Relaxed structures from a DFT study of these cases:
- an O vacancy with added 2 H near the interface of amorphous HfO2 on amorphous InGaZnO4
- an O vacancy near the interface of amorphous HfO2 on amorphous InGaZnO4

They can include metastable forms and reference structures, such as a clean host or a free molecule. Learned potentials proposed many of the starting structures, and made any amorphous part.

A periodic cell (Ga20H2Hf40In20O159Zn20, charge +2), relaxed in r2SCAN:
261
Lattice="11 0 0 0 11 0 0 0 26.3517" pbc="T T T"
O 7.8 1.034 0.034
O 6.002 8.393 0.119
In 1.674 9.297 0.237
O 5.125 0.09 0.437
O 4.354 5.686 0.438
Ga 0.824 4.342 0.703
O 3.39 8.25 0.671
In 9.447 2.179 0.863
O 10.3 5.578 0.859
Zn 5.193 2.026 1.004
O 0.171 7.939 1.155
O 7.587 9.785 1.532
Zn 6.955 7.569 1.639
O 7.138 5.472 1.769
In 4.789 9.595 1.806
In 1.844 1.044 1.909
In 9.667 9.597 1.894
O 0.732 10.28 1.857
O 0.739 2.864 1.979
O 1.784 5.392 1.969
Zn 7.232 0.617 2.055
O 3.619 2.166 2.191
Ga 8.975 5.537 2.224
In 3.617 6.588 2.191
O 6.61 2.464 2.307
O 8.742 7.483 2.388
Ga 0.646 6.801 2.54
O 9.252 0.848 2.602
O 9.194 3.683 2.646
O 5.295 7.798 2.788
O 3.183 10.457 2.843
Zn 2.894 3.784 2.886
Zn 6.132 4.23 2.973
O 2.003 7.807 3.233
O 5.809 10.933 3.397
O 4.419 4.911 3.478
Ga 1.607 9.632 3.612
Zn 4.176 0.978 3.726
O 10.403 5.951 3.656
Zn 8.1 2.497 3.82
In 0.068 3.872 3.767
O 10.36 9.341 3.957
O 1.259 0.645 4.092
In 10.218 0.459 4.591
O 1.948 4.034 4.582
In 9.102 7.665 4.567
O 7.453 6.179 4.825
In 5.78 7.442 4.76
Ga 6.848 10.543 4.834
O 6.719 3.419 4.923
O 7.335 8.831 4.938
O 8.179 0.842 5.182
O 10.272 2.667 5.213
O 3.829 6.79 5.187
O 3.748 1.84 5.413
O 2.127 9.479 5.47
In 3.583 4.753 5.59
Zn 5.491 2.215 6.018
Ga 7.181 4.819 6.036
In 2.055 0.683 6.121
Ga 3.041 8.068 6.207
O 5.997 0.197 6.346
O 10.005 7.584 6.458
O 0.043 10.864 6.484
O 4.825 8.598 6.701
Zn 0.428 8.905 6.758
Ga 10.757 3.147 6.931
O 5.528 5.194 6.857
Ga 7.851 1.091 7.084
O 8.487 4.902 7.322
O 0.227 4.854 7.418
Ga 9.869 6.128 7.526
O 1.884 7.554 7.5
Ga 4.916 10.267 7.509
O 6.6 2.406 7.584
O 1.125 2.033 7.67
O 9.347 2.203 7.735
O 3.128 4.476 7.668
Zn 5.645 7.109 7.651
O 3.183 10.819 7.802
O 8.602 10.625 7.9
Zn 1.777 5.807 8.328
In 10.493 0.496 8.454
O 7.298 7.445 8.543
Ga 4.816 4.584 8.655
Zn 2.402 2.925 8.793
O 0.649 9.637 8.789
In 7.962 3.469 8.929
O 5.807 10.466 9.079
O 4.626 6.457 9.183
In 7.667 9.36 9.191
O 10.415 6.732 9.285
Ga 2.416 10.041 9.334
Zn 5.673 1.518 9.522
O 4.248 2.89 9.478
O 6.407 4.632 9.696
O 7.524 1.668 9.936
Ga 10.947 8.397 9.979
O 3.743 8.953 10.039
O 9.549 3.972 10.135
O 2.29 5.838 10.308
In 6.546 6.648 10.383
O 2.039 0.343 10.544
O 10.231 0.978 10.506
Ga 3.493 7.187 10.547
O 9.356 9.161 10.51
Ga 9.843 5.673 10.709
O 1.792 3.148 10.775
H 4.252 3.954 11.087
O 6.681 8.821 11.07
Ga 5.106 9.914 11.051
O 1.31 8.319 11.192
O 5.081 0.76 11.282
In 10.817 2.873 11.36
In 3.306 1.75 11.496
O 8.37 6.432 11.476
In 8.322 0.88 11.553
Zn 0.556 10.98 11.7
Ga 2.032 4.837 11.879
O 0.058 5.051 11.936
O 4.857 6.747 11.89
O 3.951 4.036 12.021
In 8.735 8.585 12.447
O 4.521 9.463 12.758
Ga 5.265 5.16 12.88
O 10.741 9.721 12.907
O 10.799 1.534 13.008
Ga 0.936 8.193 13.005
O 7.762 2.262 13.072
Zn 7.693 5.491 13.148
O 8.041 10.633 13.166
O 2.616 0.963 13.319
H 8.313 3.023 13.348
O 2.042 6.403 13.254
O 10.397 7.221 13.439
Zn 5.67 8.131 13.419
O 1.439 3.825 13.503
O 7.488 7.544 13.756
O 9.208 4.584 14.028
Zn 3.405 10.27 14.007
Hf 0.089 5.446 14.079
Zn 9.959 10.981 14.109
Hf 1.32 2.054 14.383
O 1.973 8.652 14.534
O 4.396 5.298 14.615
Hf 7.168 1.129 14.786
O 5.281 2.203 15.073
Hf 3.044 6.851 15.075
O 4.761 8.02 15.218
Zn 8.377 7.122 15.421
O 0.637 0.195 15.523
O 8.861 0.519 15.63
O 7.595 2.945 15.649
Hf 5.826 4.135 15.585
O 10.767 2.808 15.66
O 1.518 5.574 15.762
O 5.952 10.817 15.757
O 2.658 2.474 15.896
O 3.332 10.532 15.936
O 7.194 5.581 16.022
O 10.001 6.078 15.954
Hf 9.097 4.214 16.213
Hf 4.334 1.181 16.548
Hf 1.491 9.568 16.513
O 7.66 8.452 16.643
Hf 5.737 8.999 16.704
Hf 10.333 1.154 16.884
O 2.464 7.708 16.995
O 10.824 8.289 17.079
O 5.24 4.203 17.407
Hf 0.584 6.424 17.448
Hf 1.766 3.391 17.467
O 10.85 4.275 17.576
O 5.177 7.355 17.886
O 5.673 1.41 18.025
O 8.263 4.532 18.011
O 10.281 10.545 18.037
Hf 6.66 5.951 18.232
Hf 9.037 8.82 18.178
O 2.198 10.205 18.226
O 0.879 1.804 18.291
O 9.207 2.022 18.312
O 3.302 2.27 18.341
O 2.088 5.177 18.517
O 4.982 9.856 18.462
O 7.837 10.36 18.738
O 8.046 7.172 19.037
Hf 3.497 8.406 18.985
Hf 5.081 3.117 19.212
Hf 9.761 3.842 19.31
O 10.526 6.033 19.276
O 1.562 7.721 19.575
Hf 9.435 0.493 19.741
Hf 2.418 0.734 19.662
Hf 6.17 0.177 19.791
O 5.758 5.134 19.767
O 9.89 8.711 20.037
O 6.728 2.39 20.154
O 4.411 1.193 20.36
Hf 1.341 5.737 20.378
O 2.874 9.857 20.548
O 0.354 0.144 20.554
O 0.453 3.946 20.615
O 8.545 4.798 20.555
O 4.16 7.498 20.615
O 9.551 2.284 20.809
O 4.008 3.764 20.818
Hf 9.194 6.727 20.883
Hf 0.695 9.071 21.021
O 7.957 0.212 21.064
O 2.147 1.904 21.337
O 5.867 9.841 21.411
Hf 4.599 5.636 21.639
Hf 7.462 3.458 21.711
O 0.119 6.962 21.714
O 7.783 7.79 21.816
Hf 0.29 2.226 21.892
O 2.474 5.886 22.006
Hf 4.012 2.269 22.324
O 6.459 5.128 22.308
Hf 4.083 9.161 22.255
Hf 7.806 9.728 22.434
O 1.99 8.646 22.566
O 9.991 9.502 22.55
O 3.933 0.154 22.816
O 6.048 2.371 22.834
O 8.934 5.679 22.869
O 5.002 7.335 23.066
O 4.079 4.246 23.228
O 8.574 2.912 23.309
O 0.514 0.795 23.432
O 0.318 3.392 23.499
Hf 7.201 6.671 23.541
Hf 1.468 6.923 23.475
O 8.448 0.029 24.036
O 7.17 8.698 24.123
O 3.154 2.051 24.255
Hf 9.599 4.425 24.376
Hf 10.329 10.381 24.376
O 6.052 0.265 24.528
O 3.889 9.222 24.491
Hf 7.153 2.018 24.614
O 0.041 5.995 24.616
O 2.903 6.323 24.713
Hf 4.051 0.202 24.855
O 5.846 5.813 24.886
O 0.561 8.594 24.887
Hf 1.126 2.031 24.999
Hf 3.952 4.338 25.195
O 8.433 6.301 25.277
Hf 4.543 7.403 25.32
O 5.484 2.992 25.673
O 8.162 3.595 25.683
Hf 7.223 10.011 25.782
O 10.721 0.778 25.906
O 10.689 3.329 25.913
Hf 10.107 7.256 25.89
O 9.247 9.213 25.916
O 2.205 3.667 25.99
O 2.316 0.364 26.102
Zn 6.865 4.929 26.289

A periodic cell (Ga20H2Hf40In20O159Zn20, charge +2), relaxed in r2SCAN:
261
Lattice="11 0 0 0 11 0 0 0 26.3517" pbc="T T T"
O 7.815 1.027 0.03
O 6.024 8.377 0.118
In 1.694 9.293 0.249
O 5.136 0.064 0.442
O 4.346 5.692 0.442
Ga 0.839 4.333 0.716
O 3.416 8.252 0.676
In 9.452 2.185 0.876
O 10.325 5.573 0.869
Zn 5.211 2.005 1.002
O 0.204 7.939 1.124
O 7.593 9.786 1.532
Zn 6.965 7.538 1.646
O 7.156 5.455 1.739
In 4.823 9.572 1.836
In 1.857 1.048 1.916
In 9.676 9.592 1.879
O 0.731 10.288 1.852
O 0.743 2.853 1.979
O 1.808 5.37 1.995
Zn 7.248 0.602 2.087
O 3.639 2.163 2.196
In 3.624 6.595 2.221
O 6.626 2.442 2.3
Ga 8.979 5.531 2.256
O 8.787 7.488 2.309
Ga 0.652 6.793 2.509
O 9.256 0.854 2.609
O 9.214 3.675 2.642
O 5.328 7.763 2.807
O 3.192 10.457 2.827
Zn 2.952 3.776 2.933
Zn 6.173 4.208 2.957
O 1.987 7.838 3.175
O 5.83 10.887 3.414
O 4.477 4.92 3.488
O 10.437 5.95 3.646
Ga 1.617 9.639 3.601
Zn 4.204 0.95 3.721
Zn 8.143 2.468 3.831
In 0.109 3.876 3.768
O 10.333 9.336 3.946
O 1.247 0.64 4.089
In 9.112 7.655 4.54
In 10.211 0.435 4.595
O 1.992 4.015 4.62
O 7.627 6.064 4.565
In 5.78 7.215 4.776
O 6.752 3.363 4.93
Ga 6.833 10.431 4.865
O 3.685 6.848 5.048
O 7.277 8.7 4.991
O 8.171 0.753 5.186
O 10.247 2.671 5.184
O 3.755 1.781 5.401
O 2.112 9.494 5.465
In 3.612 4.836 5.607
Ga 7.27 4.842 5.902
Zn 5.477 2.195 6.012
In 2.055 0.666 6.114
Ga 3.02 8.074 6.194
O 5.999 0.145 6.36
O 5.617 5.565 6.41
O 9.99 7.586 6.457
O 0.03 10.84 6.494
O 4.767 8.556 6.754
Zn 0.42 8.899 6.761
Ga 10.722 3.14 6.909
Ga 7.816 1.054 7.073
O 8.474 4.923 7.287
O 0.228 4.837 7.41
Ga 9.882 6.128 7.521
O 1.842 7.542 7.477
Ga 4.901 10.225 7.522
O 1.091 2.022 7.635
O 6.564 2.375 7.583
O 9.313 2.198 7.709
O 3.233 4.493 7.711
Zn 5.616 7.064 7.702
O 3.191 10.86 7.818
O 8.585 10.61 7.924
Zn 1.776 5.799 8.318
In 10.461 0.494 8.444
O 7.268 7.419 8.602
Zn 2.336 2.881 8.782
In 7.912 3.494 8.876
O 0.689 9.694 8.856
Ga 4.593 4.558 9.082
O 5.81 10.448 9.087
In 7.667 9.328 9.207
O 4.581 6.473 9.261
O 10.424 6.733 9.284
Ga 2.455 10.137 9.379
Zn 5.681 1.469 9.477
O 4.163 2.748 9.485
O 6.347 4.634 9.685
O 7.526 1.697 9.902
Ga 10.993 8.391 9.982
O 9.488 3.99 10.117
O 3.754 8.993 10.055
O 2.303 5.797 10.279
In 6.484 6.667 10.431
O 10.208 0.974 10.505
O 9.379 9.118 10.515
Ga 3.371 7.258 10.613
O 2.173 0.394 10.663
O 1.716 3.153 10.727
Ga 9.813 5.682 10.703
O 6.688 8.847 11.114
Ga 5.106 9.951 11.085
O 1.386 8.236 11.182
O 5.19 0.788 11.328
In 10.768 2.886 11.334
In 8.255 0.854 11.509
In 3.455 1.953 11.483
O 8.33 6.419 11.482
Zn 0.593 0.031 11.649
Ga 2.063 4.777 11.854
O 0.038 5.064 11.93
O 4.787 6.777 11.93
O 3.816 4.03 12.108
In 8.723 8.557 12.44
Ga 5.128 5.09 12.812
O 4.497 9.489 12.783
O 10.808 9.741 12.844
O 10.939 1.517 12.982
Ga 0.954 8.206 13.007
O 7.858 2.239 13.072
Zn 7.594 5.482 13.131
O 8.081 10.64 13.169
H 8.331 3.06 13.322
O 1.997 6.459 13.284
O 10.369 7.271 13.435
Zn 5.619 8.1 13.408
O 2.911 1.218 13.453
O 1.373 3.876 13.55
O 7.453 7.537 13.755
O 9.146 4.606 14.025
Zn 3.416 10.341 14.028
Hf 0.063 5.479 14.059
Zn 10.057 10.993 14.068
H 4.394 2.084 14.249
Hf 1.357 2.105 14.383
O 1.972 8.721 14.552
O 4.362 5.351 14.658
Hf 7.272 1.061 14.752
O 5.131 2.217 14.896
Hf 3.019 6.887 15.077
O 4.746 8.065 15.229
Zn 8.363 7.128 15.407
O 0.691 0.227 15.519
O 8.927 0.489 15.606
O 10.685 2.793 15.604
O 7.478 2.919 15.619
Hf 5.796 4.227 15.572
O 1.488 5.623 15.753
O 5.962 10.903 15.771
O 2.669 2.52 15.956
O 7.125 5.622 16.03
O 9.957 6.051 15.959
O 3.359 10.546 15.987
Hf 9.083 4.165 16.161
Hf 1.476 9.57 16.532
Hf 4.314 1.172 16.637
O 7.655 8.479 16.627
Hf 5.728 9.026 16.698
Hf 10.389 1.171 16.891
O 2.458 7.73 17.011
O 10.813 8.284 17.056
O 5.185 4.145 17.381
Hf 0.565 6.42 17.437
Hf 1.809 3.411 17.545
O 10.876 4.252 17.55
O 5.198 7.386 17.886
O 5.694 1.422 18.037
O 8.261 4.529 17.96
O 10.295 10.542 18.02
Hf 6.67 5.968 18.23
Hf 9.034 8.831 18.165
O 2.189 10.214 18.243
O 0.885 1.809 18.304
O 9.207 2.022 18.284
O 3.316 2.229 18.382
O 2.102 5.213 18.526
O 4.966 9.893 18.45
O 7.843 10.373 18.732
O 8.045 7.182 19.025
Hf 3.489 8.418 18.994
Hf 5.104 3.121 19.236
Hf 9.759 3.845 19.281
O 10.518 6.026 19.258
O 1.555 7.737 19.59
Hf 9.443 0.5 19.731
Hf 2.429 0.715 19.706
O 5.747 5.135 19.739
Hf 6.185 0.178 19.818
O 9.883 8.712 20.026
O 6.752 2.399 20.167
O 4.437 1.193 20.385
Hf 1.334 5.758 20.386
O 8.526 4.802 20.507
O 0.359 0.143 20.552
O 0.462 3.948 20.584
O 4.159 7.493 20.611
O 2.897 9.858 20.558
O 9.561 2.293 20.787
O 4.015 3.762 20.825
Hf 9.189 6.716 20.874
Hf 0.673 9.073 21.04
O 7.976 0.208 21.063
O 2.154 1.909 21.353
O 5.881 9.835 21.412
Hf 4.59 5.639 21.647
Hf 7.49 3.471 21.728
O 0.106 6.959 21.713
O 7.796 7.78 21.817
Hf 0.293 2.24 21.895
O 2.468 5.885 22.01
Hf 4.03 2.271 22.342
O 6.454 5.129 22.292
Hf 4.09 9.156 22.27
Hf 7.822 9.72 22.439
O 10.008 9.496 22.544
O 1.994 8.643 22.561
O 3.946 0.148 22.823
O 6.068 2.38 22.835
O 8.919 5.629 22.84
O 5.01 7.328 23.062
O 4.082 4.248 23.236
O 8.604 2.887 23.307
O 0.513 0.802 23.425
O 0.337 3.404 23.494
Hf 7.199 6.661 23.54
Hf 1.47 6.929 23.492
O 8.458 0.019 24.029
O 7.18 8.69 24.118
O 3.168 2.044 24.262
Hf 9.609 4.419 24.379
Hf 10.341 10.38 24.385
O 6.061 0.261 24.53
O 3.896 9.213 24.492
Hf 7.174 2.004 24.617
O 0.033 5.999 24.607
O 2.904 6.326 24.714
Hf 4.06 0.193 24.868
O 5.846 5.804 24.885
O 0.569 8.592 24.884
Hf 1.136 2.026 25.001
Hf 3.964 4.336 25.208
O 8.442 6.281 25.254
Hf 4.55 7.397 25.343
O 5.494 2.986 25.676
O 8.174 3.584 25.673
Hf 7.226 10.006 25.791
O 10.729 0.771 25.899
O 10.7 3.322 25.911
Hf 10.105 7.251 25.899
O 9.252 9.209 25.911
O 2.213 3.663 25.99
O 2.323 0.365 26.102
Zn 6.878 4.915 26.275

A periodic cell (Ga20H2Hf40In20O159Zn20, charge +2), relaxed in r2SCAN:
261
Lattice="11 0 0 0 11 0 0 0 26.3517" pbc="T T T"
O 7.822 1.06 0.034
O 6.026 8.408 0.123
In 1.704 9.326 0.241
O 5.16 0.075 0.435
O 4.344 5.716 0.444
Ga 0.842 4.354 0.726
O 3.413 8.271 0.677
In 9.462 2.196 0.877
O 10.352 5.611 0.88
Zn 5.229 2.018 0.992
O 0.206 7.969 1.124
O 7.608 9.799 1.537
Zn 6.963 7.521 1.625
O 7.157 5.445 1.726
In 4.837 9.567 1.821
In 1.863 1.052 1.911
In 9.679 9.582 1.88
O 0.729 10.301 1.85
O 0.762 2.86 1.983
O 1.817 5.37 2.012
Zn 7.258 0.604 2.098
O 3.652 2.154 2.187
Ga 8.98 5.531 2.234
In 3.629 6.591 2.235
O 6.643 2.431 2.297
O 8.778 7.477 2.308
Ga 0.644 6.793 2.491
O 9.265 0.87 2.626
O 9.23 3.682 2.621
O 5.336 7.753 2.806
O 3.199 10.45 2.804
Zn 2.951 3.769 2.911
Zn 6.2 4.187 2.946
O 1.989 7.825 3.166
O 5.831 10.865 3.405
O 4.501 4.87 3.478
O 10.442 5.946 3.645
Ga 1.636 9.624 3.582
Zn 4.208 0.939 3.701
Zn 8.199 2.444 3.824
In 0.114 3.875 3.77
O 10.331 9.295 3.937
O 1.258 0.602 4.093
In 9.123 7.608 4.55
In 10.221 0.384 4.588
O 1.999 3.972 4.617
O 7.632 6.005 4.567
In 5.791 7.147 4.763
Ga 6.83 10.357 4.838
O 6.791 3.296 4.927
O 3.702 6.762 4.993
O 7.282 8.634 4.985
O 8.173 0.664 5.174
O 10.225 2.634 5.151
O 3.769 1.744 5.401
O 2.154 9.437 5.437
In 3.636 4.754 5.598
Zn 5.521 2.111 5.947
Ga 7.285 4.778 5.9
In 2.077 0.583 6.097
Ga 3.025 7.983 6.134
O 5.978 0.045 6.34
O 5.624 5.477 6.423
O 9.983 7.487 6.48
O 0.04 10.729 6.469
O 4.776 8.421 6.749
Zn 0.432 8.785 6.762
Ga 10.734 3.05 6.884
Ga 7.839 0.932 7.041
O 8.487 4.83 7.286
O 0.248 4.741 7.411
O 1.858 7.406 7.397
Ga 9.898 6.026 7.549
Ga 4.879 10.103 7.478
O 1.116 1.936 7.553
O 6.584 2.261 7.551
O 9.332 2.072 7.667
O 3.265 4.397 7.725
Zn 5.635 6.959 7.739
O 3.171 10.728 7.8
O 8.562 10.465 7.884
Zn 1.803 5.711 8.315
In 10.455 0.338 8.399
Zn 2.361 2.78 8.691
O 7.251 7.345 8.678
In 7.97 3.364 8.846
O 0.68 9.484 8.806
Ga 4.675 4.383 9.049
O 5.742 10.355 9.072
Zn 5.711 1.357 9.251
O 4.632 6.274 9.293
O 10.375 6.58 9.345
In 7.652 9.28 9.266
O 4.185 2.578 9.429
Ga 2.428 9.974 9.35
O 6.401 4.457 9.677
O 7.589 1.52 9.831
O 9.578 3.844 10.04
Ga 10.938 8.243 9.996
O 3.735 8.815 10.005
O 2.166 5.895 10.324
O 10.408 0.705 10.411
In 6.569 6.517 10.495
O 9.318 8.901 10.548
O 1.71 3.048 10.617
Ga 3.518 7.083 10.607
O 2.298 0.223 10.679
Ga 9.787 5.509 10.783
Ga 5.031 9.828 11.029
O 6.651 8.816 11.132
In 10.748 2.588 11.157
O 5.265 0.7 11.321
O 1.214 8.511 11.286
In 3.462 1.87 11.421
Zn 0.625 10.664 11.524
O 8.205 5.881 11.612
In 7.354 1.01 11.71
Ga 1.991 4.62 11.723
O 3.798 4.01 11.936
O 4.856 6.698 11.949
O 0.065 4.937 11.966
In 8.736 8.74 12.539
O 4.386 9.419 12.721
Zn 7.459 4.494 12.902
Ga 5.036 5.015 12.861
O 10.665 9.791 12.998
O 10.872 1.722 13.053
O 7.482 2.467 13.14
Ga 0.864 8.247 13.105
O 7.954 10.805 13.264
O 2.968 1.221 13.405
O 1.949 6.572 13.389
O 10.332 7.2 13.39
Zn 5.633 8.136 13.38
O 1.554 3.918 13.563
H 9.433 3.426 13.774
O 7.451 7.807 13.778
Zn 9.9 0.258 13.919
Zn 3.419 10.338 14.02
O 9.296 4.349 14.05
Hf 0.209 5.488 14.066
H 4.436 2.194 14.345
Hf 1.431 2.12 14.357
O 1.92 8.795 14.604
O 4.333 5.396 14.668
Hf 7.221 1.267 14.827
O 5.144 2.312 15.018
Hf 3.017 6.971 15.129
O 4.748 8.105 15.218
Zn 8.349 7.178 15.306
O 0.737 0.311 15.531
O 8.974 0.77 15.569
Hf 5.804 4.34 15.628
O 10.986 2.939 15.76
O 7.481 3.068 15.761
O 1.532 5.614 15.829
O 5.966 10.99 15.794
O 2.729 2.486 15.95
O 9.96 6.075 15.862
O 7.188 5.698 16.047
O 3.386 10.523 15.968
Hf 9.082 4.282 16.329
Hf 1.445 9.657 16.538
O 7.645 8.506 16.648
Hf 4.284 1.167 16.704
Hf 5.732 9.112 16.664
Hf 10.438 1.252 16.872
O 2.439 7.796 17.037
O 10.79 8.328 17.063
Hf 1.738 3.485 17.427
O 5.212 4.364 17.447
Hf 0.575 6.494 17.474
O 10.819 4.395 17.621
O 5.177 7.517 17.914
O 5.707 1.562 18.042
O 10.319 10.615 17.989
O 8.24 4.654 18.069
Hf 9.023 8.9 18.165
O 2.21 10.353 18.223
O 0.886 1.928 18.343
O 9.239 2.139 18.262
Hf 6.64 6.097 18.269
O 3.305 2.358 18.369
O 4.954 10.046 18.396
O 2.067 5.245 18.536
O 7.852 10.473 18.706
Hf 3.49 8.538 18.997
O 8.046 7.28 19.069
Hf 5.079 3.238 19.232
O 10.524 6.131 19.306
Hf 9.772 3.929 19.36
O 1.566 7.818 19.583
Hf 9.455 0.582 19.702
Hf 2.418 0.842 19.699
Hf 6.192 0.296 19.802
O 5.747 5.269 19.798
O 9.892 8.817 20.028
O 6.733 2.499 20.172
O 4.426 1.288 20.376
Hf 1.347 5.829 20.397
O 0.358 0.232 20.552
O 8.545 4.887 20.581
O 4.162 7.616 20.621
O 2.881 9.959 20.551
O 0.439 4.05 20.669
O 9.569 2.351 20.785
O 4.018 3.853 20.841
Hf 9.202 6.814 20.908
O 7.987 0.289 21.041
Hf 0.685 9.162 21.039
O 2.15 1.999 21.374
O 5.882 9.937 21.398
Hf 7.463 3.55 21.738
Hf 4.602 5.736 21.665
O 0.125 7.054 21.73
O 7.782 7.864 21.828
Hf 0.285 2.295 21.916
O 2.488 5.98 22.013
Hf 4.029 2.349 22.347
O 6.459 5.203 22.33
Hf 4.089 9.233 22.26
Hf 7.81 9.806 22.427
O 10.003 9.568 22.547
O 2.004 8.73 22.564
O 3.945 0.221 22.826
O 6.07 2.437 22.853
O 8.94 5.748 22.883
O 5.013 7.404 23.069
O 4.085 4.314 23.242
O 8.62 2.961 23.283
O 0.523 0.851 23.436
O 0.344 3.45 23.522
Hf 1.472 7.011 23.497
Hf 7.213 6.737 23.568
O 8.465 0.114 24.019
O 7.194 8.769 24.122
O 3.184 2.113 24.279
Hf 9.619 4.472 24.383
Hf 10.337 10.433 24.386
O 6.068 0.31 24.526
O 3.897 9.27 24.497
Hf 7.211 2.034 24.599
O 0.046 6.051 24.613
O 2.899 6.377 24.718
Hf 4.07 0.247 24.866
O 5.85 5.868 24.893
O 0.574 8.644 24.88
Hf 1.143 2.072 25.013
Hf 3.961 4.369 25.213
O 8.441 6.333 25.293
Hf 4.54 7.44 25.34
O 5.512 3.043 25.694
O 8.184 3.619 25.656
Hf 7.22 10.05 25.8
O 10.738 0.813 25.91
O 10.698 3.359 25.923
Hf 10.109 7.294 25.896
O 9.256 9.257 25.903
O 2.215 3.7 26.001
O 2.331 0.402 26.103
Zn 6.84 4.903 26.265
